Relaxed crystal structures

RbAgUS3 (Cmcm), relaxed in r2SCAN+rVV10:
{"group": "Cmcm", "cell": {"a": 4.088, "b": 14.355, "c": 10.511}, "sites": [["Rb", "4c", 0, 0.2593, 0.25], ["Ag", "4c", 0, 0.5467, 0.25], ["U", "4a", 0, 0, 0], ["S", "4c", 0, 0.9414, 0.25], ["S", "8f", 0, 0.3752, 0.5407]]}

CsAgUSe3 (Cmcm), relaxed in r2SCAN+rVV10:
{"group": "Cmcm", "cell": {"a": 4.271, "b": 15.542, "c": 10.869}, "sites": [["Cs", "4c", 0, 0.2546, 0.25], ["Ag", "4c", 0, 0.5423, 0.25], ["U", "4a", 0, 0, 0], ["Se", "4c", 0, 0.9407, 0.25], ["Se", "8f", 0, 0.3795, 0.5392]]}

TlAgUS3 (Cmcm), relaxed in r2SCAN+rVV10:
{"group": "Cmcm", "cell": {"a": 4.108, "b": 13.486, "c": 10.555}, "sites": [["Tl", "4c", 0, 0.2665, 0.25], ["Ag", "4c", 0, 0.5635, 0.25], ["U", "4a", 0, 0, 0], ["S", "4c", 0, 0.9428, 0.25], ["S", "8f", 0, 0.3697, 0.5324]]}

CsNaUS3 (Cmcm), relaxed in r2SCAN+rVV10:
{"group": "Cmcm", "cell": {"a": 4.214, "b": 14.824, "c": 10.941}, "sites": [["Cs", "4c", 0, 0.2701, 0.25], ["Na", "4c", 0, 0.5619, 0.25], ["U", "4a", 0, 0, 0], ["S", "4c", 0, 0.9595, 0.25], ["S", "8f", 0, 0.3832, 0.5248]]}

CsLiUSe3 (Cmcm), relaxed in r2SCAN+rVV10:
{"group": "Cmcm", "cell": {"a": 4.275, "b": 15.262, "c": 11.007}, "sites": [["Cs", "4c", 0, 0.2601, 0.25], ["Li", "4c", 0, 0.5398, 0.25], ["U", "4a", 0, 0, 0], ["Se", "4c", 0, 0.9513, 0.25], ["Se", "8f", 0, 0.3812, 0.5483]]}

TlInUS3 (Cmcm), relaxed in r2SCAN+rVV10:
{"group": "Cmcm", "cell": {"a": 4.027, "b": 14.552, "c": 11.332}, "sites": [["Tl", "4c", 0, 0.3155, 0.25], ["In", "4c", 0, 0.6409, 0.25], ["U", "4a", 0, 0, 0], ["S", "4c", 0, 1.0116, 0.25], ["S", "8f", 0, 0.3774, 0.5011]]}

CsAgUTeS2 (Cmcm), relaxed in r2SCAN+rVV10:
{"group": "Cmcm", "cell": {"a": 4.158, "b": 16.331, "c": 11.173}, "sites": [["Cs", "4c", 0, 0.2261, 0.25], ["Ag", "4c", 0, 0.5261, 0.25], ["U", "4a", 0, 0, 0], ["Te", "4c", 0, 0.9152, 0.25], ["S", "8f", 0, 0.3969, 0.556]]}

CsAgUTeS2 (Cmcm), relaxed in r2SCAN:
{"group": "Cmcm", "cell": {"a": 4.184, "b": 16.612, "c": 11.272}, "sites": [["Cs", "4c", 0, 0.2252, 0.25], ["Ag", "4c", 0, 0.5241, 0.25], ["U", "4a", 0, 0, 0], ["Te", "4c", 0, 0.9155, 0.25], ["S", "8f", 0, 0.3996, 0.5576]]}

RbAgUTeS2 (Cmcm), relaxed in r2SCAN+rVV10:
{"group": "Cmcm", "cell": {"a": 4.146, "b": 15.601, "c": 11.14}, "sites": [["Rb", "4c", 0, 0.2219, 0.25], ["Ag", "4c", 0, 0.5239, 0.25], ["U", "4a", 0, 0, 0], ["Te", "4c", 0, 0.9081, 0.25], ["S", "8f", 0, 0.3924, 0.5585]]}

RbAgThTeS2 (Cmcm), no spin, relaxed in r2SCAN+rVV10:
{"group": "Cmcm", "cell": {"a": 4.237, "b": 15.541, "c": 11.349}, "sites": [["Rb", "4c", 0, 0.222, 0.25], ["Ag", "4c", 0, 0.5225, 0.25], ["Th", "4a", 0, 0, 0], ["Te", "4c", 0, 0.9072, 0.25], ["S", "8f", 0, 0.3907, 0.5622]]}

CsCuUTeS2 (Cmcm), relaxed in r2SCAN+rVV10:
{"group": "Cmcm", "cell": {"a": 4.078, "b": 16.434, "c": 10.968}, "sites": [["Cs", "4c", 0, 0.2267, 0.25], ["Cu", "4c", 0, 0.5195, 0.25], ["U", "4a", 0, 0, 0], ["Te", "4c", 0, 0.9182, 0.25], ["S", "8f", 0, 0.4023, 0.5764]]}

CsCuUTeSe2 (Cmcm), relaxed in r2SCAN+rVV10:
{"group": "Cmcm", "cell": {"a": 4.179, "b": 16.421, "c": 11.173}, "sites": [["Cs", "4c", 0, 0.2392, 0.25], ["Cu", "4c", 0, 0.5262, 0.25], ["U", "4a", 0, 0, 0], ["Te", "4c", 0, 0.9283, 0.25], ["Se", "8f", 0, 0.391, 0.5694]]}
